Relaxed surfaces of NbP4Si2 (R3m)

Miller indices refer to the conventional cell with roughly a = 3.5 Å, c = 37.5 Å. A slab's termination, or an adsorbate's site, needn't be the most stable one. Unless it was free, the lattice is the bulk crystal's, which may come from another functional.

A (0001) slab (NbP4Si2), relaxed in r2SCAN+rVV10:
7
Lattice="3.5134 0 0 -1.7567 3.0427 0 0 0 24.2138" pbc="T T F"
P 0 0 7.39
Si 1.757 1.014 8.38
P 1.757 1.014 10.625
Nb 0 0 12.107
P 1.757 1.014 13.589
Si 1.757 1.014 15.835
P 0 0 16.824
